Relaxed crystal structures

MoNi5 (P-62m), relaxed in r2SCAN:
{"group": "P-62m", "cell": {"a": 4.36, "c": 4.076}, "sites": [["Mo", "1a", 0, 0, 0], ["Ni", "2c", "1/3", "2/3", 0], ["Ni", "3g", 0.3435, 0, 0.5]]}

MoNi5 (C2/m), relaxed in r2SCAN:
{"group": "C2/m", "cell": {"a": 8.023, "b": 3.521, "c": 5.039, "beta": 109.46}, "sites": [["Mo", "2a", 0, 0, 0], ["Ni", "2c", 0, 0, 0.5], ["Ni", "4i", 0.3348, 0, 0.1701], ["Ni", "4i", 0.6642, 0, 0.335]]}

Ni8Ge (I4/mmm), relaxed in r2SCAN:
{"group": "I4/mmm", "cell": {"a": 7.414, "c": 3.525}, "sites": [["Ni", "8h", 0.3329, 0.3329, 0], ["Ni", "8i", 0.3353, 0, 0], ["Ge", "2a", 0, 0, 0]]}

Ni8Sn (I4/mmm), relaxed in r2SCAN:
{"group": "I4/mmm", "cell": {"a": 7.578, "c": 3.588}, "sites": [["Ni", "8h", 0.3264, 0.3264, 0], ["Ni", "8i", 0.3411, 0, 0], ["Sn", "2a", 0, 0, 0]]}
